Relaxed structures from a DFT study of randomly placed interstitial O atoms in MoSi2 (I4/mmm); 5.8 per 100 lattice sites

They can include metastable forms, forms that only their symmetry keeps from distorting, and reference structures, such as a clean host or a free molecule. Many lattices were held, and may come from another functional. Learned potentials proposed many of the starting structures, and made any amorphous part.

A periodic cell (63 Mo, 11 O and 126 Si atoms), relaxed in PBEsol with the lattice free:
200
Lattice="-11.2626 4.8523 3.9804 6.4421 9.6894 7.9976 1.5904 8.0828 -11.9906" pbc="T T T"
Si 1.614 8.04 -9.427
Mo -3.361 9.701 -8.375
Mo -0.23 6.538 -8.191
Mo 0.199 9.683 -8.2
Mo 3.157 9.662 -7.958
Mo -3.509 12.883 -7.94
Mo 0.225 12.861 -7.862
O -1.619 9.484 -7.194
Si -1.606 11.296 -7.152
O 1.545 6.497 -7.125
Si -8.072 11.31 -6.729
Si -5.065 11.381 -6.731
Si -1.475 14.413 -6.654
Si 1.644 14.533 -6.653
Si -1.585 7.868 -6.56
Si 1.58 8.21 -6.559
Si 1.642 11.268 -6.621
O -3.816 9.355 -6.423
O -2.276 11.095 -5.636
Si -3.315 12.807 -5.436
Si -3.322 6.5 -5.321
Si -6.448 9.7 -5.34
Si 0.084 12.92 -5.256
Si 3.209 12.931 -5.283
Si -6.495 12.956 -5.329
Si 6.404 16.026 -5.264
Si -0.008 16.119 -5.318
Si 3.195 16.118 -5.316
Si -6.476 16.173 -5.325
Si 3.249 9.724 -5.236
Si -0.073 6.463 -5.142
Si 0.099 9.689 -5.112
Si -3.22 9.77 -4.95
O -3.273 14.566 -4.837
Mo -7.877 11.327 -4.095
Mo -1.638 4.877 -3.997
Mo 1.636 8.059 -3.973
Mo 4.791 11.35 -3.952
Mo 1.635 14.542 -3.987
Mo 4.785 14.524 -3.999
Mo -4.848 17.715 -4.004
Mo -1.65 17.726 -4.019
Mo -4.91 8.024 -3.909
Mo -1.624 8.115 -3.949
Mo 1.641 11.302 -3.938
Mo -4.839 11.415 -3.909
Mo -1.422 14.538 -3.895
Mo -5.097 14.572 -3.899
Mo -1.553 11.39 -3.701
Si -3.284 6.328 -2.797
Si -0.01 3.257 -2.703
Si 0.018 6.416 -2.655
Si -6.485 9.706 -2.712
Si -3.269 9.722 -2.672
Si 3.2 12.951 -2.653
Si -3.222 13.156 -2.677
Si -6.494 16.186 -2.652
Si -0.003 16.176 -2.684
Si 3.182 16.18 -2.737
Si 6.389 16.176 -2.736
Si -9.652 9.623 -2.607
Si 0.053 9.738 -2.618
Si 3.235 9.731 -2.631
Si -6.504 12.996 -2.629
Si 0.034 12.973 -2.593
Si -3.244 16.16 -2.639
Si 4.778 17.816 -1.507
Si -4.871 4.833 -1.361
Si -4.954 8.134 -1.409
Si -1.48 8.115 -1.4
Si -4.965 11.34 -1.369
Si 4.772 14.574 -1.358
Si 1.549 17.77 -1.403
Si -1.651 20.954 -1.358
Si -1.63 4.834 -1.349
Si 1.639 4.86 -1.338
Si -8.026 8.112 -1.301
Si 1.649 8.081 -1.295
Si -1.486 11.337 -1.294
Si 1.621 11.335 -1.267
Si 4.805 11.372 -1.278
Si -4.86 14.6 -1.296
Si -1.586 14.587 -1.3
Si 1.6 14.574 -1.296
Si -4.858 17.786 -1.323
Si -1.643 17.78 -1.344
Si -7.916 11.325 -1.213
O -3.202 7.844 -0.917
O -3.241 11.391 -0.774
Mo -3.256 3.228 -0.078
Mo -6.467 6.474 -0.051
Mo -0.038 19.392 -0.069
Mo 0.065 3.256 -0.046
Mo 0.014 6.469 -0.044
Mo -9.631 9.726 -0.039
Mo -6.38 9.694 0.027
Mo -0.005 9.654 -0.002
Mo 3.205 9.708 0.004
Mo -6.41 12.965 0.035
Mo 3.183 12.973 0
Mo 6.426 13.047 0.015
Mo -0.005 16.211 -0.028
Mo 3.174 16.212 -0.004
Mo -3.252 16.252 -0.015
Mo -3.231 19.39 -0.026
Mo -0.015 12.931 0.071
Mo -3.222 6.166 0.199
Mo -3.244 9.585 0.209
Mo -3.223 13.221 0.168
Si -1.528 1.592 1.233
Si -5.04 4.795 1.226
Si -8.122 4.843 1.251
Si -1.415 4.816 1.254
Si 1.651 4.844 1.292
Si -4.861 7.873 1.302
Si -8.071 8.047 1.27
Si 1.636 8.061 1.306
Si -1.59 11.183 1.331
Si 1.609 11.285 1.303
Si -8.013 11.365 1.32
Si 4.805 11.381 1.304
Si 1.585 14.615 1.286
Si 4.792 14.598 1.297
Si -4.86 14.689 1.347
Si -1.632 14.765 1.275
Si 1.504 17.728 1.348
Si -4.858 17.823 1.302
Si -1.631 17.822 1.291
Si -1.558 7.994 1.363
Si -4.771 11.468 1.353
Si -3.255 3.009 2.388
Si -6.516 3.238 2.562
Si 0.079 3.227 2.62
Si -6.498 6.435 2.642
Si -9.669 6.505 2.636
Si -3.202 6.493 2.638
Si -3.137 9.645 2.637
Si -6.531 9.691 2.59
Si 3.241 9.705 2.63
Si 0.09 12.921 2.586
Si 3.165 12.958 2.635
Si -3.335 13.078 2.631
Si -3.244 19.444 2.609
Si 0.047 6.433 2.687
Si 3.225 6.425 2.662
Si 0.016 9.644 2.695
Si -6.421 12.99 2.699
Si 6.389 12.981 2.656
Si -0.043 16.184 2.691
Si -3.26 16.271 2.696
O -3.205 4.774 3.111
O -4.843 9.615 3.204
O -1.623 12.944 3.162
Mo -8.14 4.845 3.907
Mo -8.031 8.106 3.933
Mo -8.014 11.293 3.949
Mo 4.795 11.532 3.867
Mo 1.524 14.519 3.95
Mo 1.637 4.835 3.973
Mo -1.587 7.98 3.963
Mo 1.641 8.073 3.993
Mo 1.579 11.308 3.968
Mo -4.806 11.525 4.038
Mo -4.844 14.66 3.98
Mo -1.642 17.86 3.996
Mo -4.806 7.782 4.15
Mo -1.641 11.076 4.071
Mo -1.656 14.781 4.09
O 4.82 9.71 4.825
Si -9.663 6.451 5.242
Si -6.617 6.429 5.251
Si 3.211 6.436 5.305
Si -6.461 9.685 5.329
Si -0.002 9.652 5.309
Si -6.416 12.948 5.31
Si -0.079 12.925 5.323
Si 3.163 12.925 5.278
Si -3.262 16.24 5.321
Si -0.042 16.164 5.332
Si -3.199 9.611 5.356
Si 3.092 9.686 5.362
Si -3.242 12.961 5.359
Si -4.852 8.167 6.6
Si -4.834 11.268 6.637
Si -1.662 11.274 6.647
Si 1.561 11.344 6.631
Si -4.872 14.586 6.614
Si -1.683 14.565 6.646
Si 4.822 11.443 6.715
Mo -0.03 9.667 7.934
Mo 3.207 9.694 7.874
Mo -6.447 12.718 7.88
Mo -0.099 12.93 7.909
Mo -3.279 12.947 7.982
Mo -3.272 16.194 7.979
Si 1.489 11.294 9.142
Si -1.655 11.296 9.231
Si -4.833 11.277 9.274
Si -4.724 14.543 9.354
Mo -4.837 14.54 11.882

A periodic cell (63 Mo, 11 O and 126 Si atoms), relaxed in PBEsol with the lattice free:
200
Lattice="-11.4376 4.8366 3.9745 6.5229 9.6478 7.9422 -1.6373 8.023 -11.8872" pbc="T T T"
Si -3.232 9.619 -10.539
Si -1.594 8.009 -9.263
Si -1.693 11.242 -9.195
Mo -3.205 9.429 -7.977
Mo -6.502 9.593 -7.857
Mo 0.007 9.636 -7.92
Mo -0.015 12.873 -7.888
O -3.681 11.155 -6.904
Si -4.895 7.926 -6.688
Si -1.602 7.895 -6.683
Si -11.478 11.247 -6.575
Si -8.178 11.287 -6.61
Si -1.451 11.321 -6.603
Si -5.287 11.329 -6.457
Si -8.333 14.525 -6.494
Si -4.862 14.477 -6.483
Si -2.819 9.57 -5.443
Si -0.024 15.864 -5.367
Si -3.243 6.4 -5.305
Si 0.013 6.386 -5.29
Si -6.739 9.547 -5.295
Si 0.053 9.595 -5.262
Si -9.8 9.694 -5.288
Si -9.841 12.83 -5.25
Si -3.261 12.95 -5.164
Si 0.028 12.893 -5.239
Si -3.327 16.114 -5.214
Si -6.621 12.841 -5.083
Si -6.564 16.224 -5.131
O -4.393 9.705 -4.921
Mo -1.637 4.809 -4.025
Mo -4.891 7.892 -3.954
Mo -8.235 7.99 -3.962
Mo -1.606 8.006 -3.981
Mo -11.44 11.245 -3.978
Mo 1.593 11.207 -3.959
Mo -1.609 11.276 -4.021
Mo -8.224 14.471 -3.96
Mo -4.974 14.534 -3.955
Mo 1.588 14.505 -3.976
Mo -8.238 11.231 -3.928
Mo -4.918 11.435 -3.887
Mo -1.636 14.492 -3.95
Mo -8.242 17.688 -3.924
Mo -1.843 17.655 -3.888
Mo 1.808 17.689 -3.872
Mo -4.975 17.719 -3.808
Si -9.968 9.596 -2.774
Si -6.492 9.621 -2.849
Si -6.597 6.384 -2.729
Si -3.186 6.431 -2.682
Si -0.161 6.406 -2.684
Si -3.09 9.674 -2.692
Si -0.04 9.651 -2.665
Si -9.871 12.846 -2.668
Si 3.22 12.827 -2.653
Si 0.04 12.863 -2.658
Si -0.058 3.188 -2.641
Si -6.579 12.936 -2.63
Si -3.273 12.886 -2.622
Si -3.266 15.996 -2.622
Si -9.829 16.089 -2.632
Si -6.613 16.09 -2.572
Si 0.017 16.069 -2.594
Si 3.231 16.106 -2.588
Si -4.898 5.064 -1.427
Si -8.155 7.904 -1.424
Si -4.957 7.936 -1.441
Si 1.603 8.137 -1.368
Si -8.167 11.358 -1.399
Si -4.999 11.363 -1.426
Si -1.652 4.838 -1.278
Si -11.435 8.041 -1.319
Si -1.655 8.056 -1.277
Si 1.639 11.214 -1.313
Si -1.613 11.289 -1.332
Si -8.254 14.425 -1.294
Si -1.603 14.413 -1.338
Si 1.654 14.444 -1.314
Si -4.95 14.485 -1.289
Si -1.6 17.636 -1.295
Si -8.235 17.676 -1.27
Si -4.641 17.683 -1.32
Si 1.653 17.663 -1.303
O -8.3 9.625 -0.892
O -4.778 9.644 -0.862
O 1.574 6.423 -0.808
O -4.952 19.603 -0.798
Mo -6.562 6.456 -0.06
Mo -3.497 12.829 -0.059
Mo 0.194 12.836 -0.082
Mo 0.028 3.247 0.011
Mo -9.795 6.478 -0.01
Mo -3.325 6.472 -0.032
Mo 0.032 9.633 0.02
Mo 3.237 9.594 0.004
Mo -9.824 12.806 0.034
Mo -6.579 12.815 -0.013
Mo 3.255 12.814 0.032
Mo -6.713 15.861 0.022
Mo -3.193 15.965 0.031
Mo -0.011 16.007 0.033
Mo 3.282 16.006 0.001
Mo -3.048 3.202 0.056
Mo -0.245 6.454 0.136
Mo -3.01 9.718 0.134
O -5.717 17.693 0.101
Mo -3.074 19.272 0.073
Mo -6.818 19.446 0.061
Mo -10.04 9.647 0.179
Mo -6.537 9.628 0.159
O -1.649 12.855 0.863
Si -4.876 4.824 1.324
Si -8.139 4.881 1.282
Si 1.649 11.216 1.326
Si -8.056 11.255 1.341
Si -8.197 14.407 1.325
Si 4.866 14.423 1.282
Si -4.95 14.459 1.323
Si 1.663 14.452 1.312
Si -1.626 17.595 1.317
Si -1.64 4.831 1.388
Si 1.601 4.849 1.376
Si -8.166 8.046 1.375
Si 1.605 8.01 1.376
Si -4.887 8.067 1.378
Si -1.644 8.077 1.397
Si -4.904 11.24 1.394
Si -1.595 14.551 1.416
Si -4.559 17.634 1.407
Si -1.568 11.167 1.47
Si -6.53 3.214 2.596
Si -3.248 3.166 2.597
Si -3.302 6.447 2.641
Si -6.529 6.462 2.632
Si -9.863 9.535 2.626
Si -6.589 19.284 2.635
Si -0.045 6.445 2.7
Si -9.813 6.476 2.691
Si 3.249 6.455 2.676
Si 0.042 9.628 2.724
Si 3.248 9.632 2.668
Si -6.538 9.658 2.687
Si -3.315 9.674 2.704
Si 3.259 12.844 2.658
Si -6.546 12.86 2.7
Si -6.61 16.038 2.65
Si -3.302 15.967 2.695
Si 0.048 16.026 2.674
Si 0.154 12.839 2.76
Si -3.439 12.853 2.759
Mo -4.913 4.642 3.816
Mo -4.93 8.234 3.946
Mo 4.922 11.25 3.934
Mo -1.677 14.453 3.943
Mo -4.962 17.656 3.884
Mo -11.401 4.848 3.953
Mo -8.139 4.848 3.981
Mo -1.678 4.968 3.986
Mo -8.179 8.045 4.012
Mo -1.724 8.053 4.027
Mo 1.612 8.061 4.018
Mo -1.66 11.285 3.962
Mo 1.653 14.45 4.001
Mo -4.949 14.483 4.002
Mo 1.651 11.243 4.082
Mo -8.014 11.268 4.09
Mo -4.917 11.286 4.052
O -4.97 6.396 4.868
Si -0.174 9.658 5.235
Si 3.393 9.665 5.212
Si -0.159 12.857 5.244
Si 3.42 12.852 5.211
Si 3.296 6.437 5.265
Si -9.812 6.464 5.282
Si -0.08 6.465 5.276
Si -6.564 9.674 5.343
Si -3.31 9.684 5.323
Si -6.553 12.874 5.323
Si -3.315 12.873 5.306
Si -6.567 16.08 5.267
Si -3.357 16.066 5.267
Si 4.858 8.086 6.602
Si 1.633 11.277 6.622
Si -4.912 14.48 6.637
Si -1.687 14.491 6.633
Si -8.232 8.108 6.668
Si -4.924 11.284 6.68
Si -1.74 11.269 6.661
Si 4.95 11.26 6.653
O 1.626 9.49 7.08
O 1.652 13.078 7.075
Mo -6.558 12.895 7.928
Mo -3.324 12.914 7.965
Mo -0.198 12.87 7.952
Si -5.061 11.266 9.224
Si -1.546 11.277 9.236
Si -4.966 14.504 9.224
Si 1.642 11.265 9.264
Si -3.274 13.178 10.485

A periodic cell (63 Mo, 11 O and 126 Si atoms), relaxed in PBEsol with the lattice free:
200
Lattice="-4.793 -4.9027 11.9507 -9.5944 9.8367 0.0093 -6.3555 -9.8034 -7.9519" pbc="T T T"
Si -7.952 -8.352 -6.685
Si -14.358 -1.623 -6.655
Si -11.119 -4.834 -6.612
Si -9.681 -6.514 -5.36
Si -6.263 -6.541 -5.416
Si -12.735 -3.25 -5.265
Si -9.57 -3.198 -5.284
Si -15.911 0.033 -5.312
Si -12.782 0.022 -5.294
O -7.965 -6.559 -4.815
Mo -4.837 -4.904 -4.058
Mo -17.312 -1.657 -4.079
Mo -14.329 -4.887 -3.967
Mo -11.153 -1.595 -3.974
Mo -7.985 -1.549 -3.999
Mo -14.412 1.682 -4.037
Mo -7.983 -8.407 -3.877
Mo -11.148 -8.156 -3.948
Mo -11.111 -4.86 -3.948
Mo -7.983 -4.683 -3.913
Mo -14.328 -1.667 -3.938
Mo -11.393 1.673 -3.821
Si -12.817 3.44 -2.752
Si -12.711 -6.511 -2.654
Si -6.405 -6.5 -2.663
Si -15.926 -3.373 -2.709
Si -12.707 -3.301 -2.677
Si -3.205 -3.294 -2.701
Si -6.374 -3.23 -2.672
Si -12.745 -0.098 -2.732
Si -6.361 -0.001 -2.654
Si -15.921 0.054 -2.728
Si -9.522 -6.526 -2.607
Si -9.543 -3.205 -2.644
Si -9.551 0.026 -2.634
Si -9.549 3.315 -2.64
Si -9.605 -9.725 -2.529
Si -4.844 -4.925 -1.397
Si -14.142 -1.671 -1.41
Si -4.776 -1.655 -1.399
Si -1.636 -1.689 -1.372
Si -14.473 1.625 -1.45
Si -11.071 1.681 -1.372
Si -7.951 -8.174 -1.314
Si -11.169 -8.15 -1.27
Si -14.325 -4.88 -1.311
Si -11.119 -4.867 -1.291
Si -7.934 -4.873 -1.337
Si -11.145 -1.627 -1.286
Si -7.965 -1.603 -1.325
Si -4.814 1.51 -1.309
Si -7.958 1.634 -1.339
Si -11.181 4.898 -1.339
Si -8.001 4.986 -1.315
Si -17.489 -1.604 -1.238
O -15.776 -1.621 -0.756
O -12.793 1.699 -0.823
Mo -6.335 -6.719 -0.108
Mo -3.217 -3.499 -0.139
Mo -6.368 -3.095 -0.095
Mo -3.192 0.092 -0.115
Mo -6.322 3.566 -0.115
Mo -9.572 -9.827 -0.014
Mo -12.705 -6.523 -0.024
Mo -9.523 -6.513 0.036
Mo -12.753 -3.297 0.018
Mo -9.545 -3.26 0.041
Mo -19.124 -3.216 0
Mo -6.357 -0.155 -0.046
Mo -9.578 0.064 0.022
Mo -9.561 3.281 0.01
Mo -9.616 6.552 0.006
Mo -9.59 9.778 -0.014
Mo -12.772 -0.162 0.073
Mo -3.222 3.004 0.114
Mo -15.921 -3.457 0.167
Mo -15.929 0.248 0.153
Mo -12.816 3.499 0.162
O -6.375 -4.92 0.899
O -3.228 -1.713 0.873
O -6.4 1.746 0.86
Si -14.353 -7.996 1.234
Si -11.151 -11.479 1.317
Si -11.14 -8.13 1.289
Si -14.332 -5.026 1.266
Si -17.592 -4.911 1.335
Si -11.12 -4.926 1.298
Si -11.155 -1.592 1.315
Si -8.009 -1.623 1.328
Si -11.163 4.937 1.343
Si -7.969 4.934 1.304
Si -7.975 -8.14 1.362
Si -8.092 -4.888 1.415
Si -1.468 -1.672 1.379
Si -17.538 -1.55 1.378
Si -14.399 -1.444 1.371
Si -4.702 1.485 1.449
Si -8.109 1.648 1.403
Si -14.346 1.726 1.428
Si -11.189 1.691 1.368
Si -4.685 -4.834 1.488
Si -4.926 -1.67 1.466
Si -12.653 -9.772 2.582
Si -16.062 -3.263 2.611
Si -12.62 -3.269 2.588
Si -9.579 -9.803 2.682
Si -9.573 -6.557 2.7
Si -15.985 -6.478 2.68
Si -12.737 -6.511 2.662
Si -19.165 -3.235 2.688
Si -9.588 -3.229 2.704
Si -12.757 0.04 2.69
Si -9.604 0.007 2.708
Si -15.978 0.075 2.721
Si -12.773 3.282 2.728
Si -9.58 3.321 2.688
Si -9.54 6.497 2.651
Si -6.377 -6.654 2.807
Si -3.14 -3.356 2.777
Si -6.466 -3.177 2.806
Si -6.451 -0.06 2.779
Si -3.189 -0.006 2.77
Si -6.364 3.426 2.771
O -14.385 -9.894 3.073
O -14.335 -3.229 3.177
Mo -11.19 -8.16 3.946
Mo -11.165 -4.894 3.948
Mo -11.205 -11.42 3.979
Mo -8.013 -8.175 4.015
Mo -17.58 -8.079 4.016
Mo -17.569 -4.873 3.972
Mo -7.977 -4.916 3.966
Mo -4.806 -4.863 4.036
Mo -17.586 -1.597 3.978
Mo -11.183 -1.617 3.962
Mo -8.045 -1.613 4.038
Mo -4.969 -1.617 3.987
Mo -11.167 1.683 3.993
Mo -7.964 1.678 3.952
Mo -11.181 4.912 4.029
Mo -14.379 -8.006 4.058
Mo -14.35 -5.048 4.121
Mo -14.377 -1.394 4.119
Mo -14.351 1.69 4.053
O -3.122 -1.716 4.902
Si -9.598 -9.764 5.268
Si -12.808 -9.645 5.269
Si -6.383 -6.552 5.318
Si -15.988 -6.514 5.334
Si -12.734 -6.53 5.314
Si -9.571 -6.538 5.29
Si -19.153 -3.279 5.259
Si -9.585 -3.276 5.305
Si -6.423 -3.288 5.347
Si -16.087 -3.234 5.271
Si -12.632 -3.245 5.286
Si -6.432 0.035 5.334
Si -16.01 0.061 5.322
Si -12.734 0.068 5.312
Si -9.595 0.07 5.3
Si -12.785 3.301 5.318
Si -9.579 3.294 5.281
Si -3.212 -3.446 5.426
Si -14.341 -4.975 6.585
Si -11.154 -4.919 6.641
Si -7.981 -4.939 6.635
Si -17.592 -1.587 6.637
Si -11.131 -1.572 6.625
Si -8.052 -1.6 6.631
Si -14.349 -1.478 6.58
Si -11.2 1.703 6.621
Si -7.988 1.701 6.61
Si -7.994 -8.176 6.661
Si -11.174 -8.132 6.651
Si -4.838 -4.938 6.688
Si -14.383 1.665 6.674
Si -11.159 4.913 6.682
Si -4.939 -1.624 6.753
O -14.388 -3.225 7.161
Mo -9.569 -6.553 7.928
Mo -6.385 -6.566 7.948
Mo -9.542 -3.424 7.877
Mo -15.963 0.011 7.944
Mo -9.596 0.293 7.873
Mo -9.607 3.318 7.923
Mo -6.38 -3.314 7.966
Mo -12.765 0.028 7.974
Mo -6.453 0.004 8.016
Mo -12.807 3.306 7.965
Mo -12.53 -3.222 8.063
O -9.535 -1.525 8.852
Si -11.249 1.757 9.223
Si -7.981 -4.942 9.267
Si -4.802 -4.938 9.261
Si -7.848 -1.871 9.307
Si -14.394 1.647 9.261
Si -11.249 -1.592 9.399
Si -6.356 -3.342 10.636
Si -9.717 0.346 10.559
Si -12.819 3.286 10.642
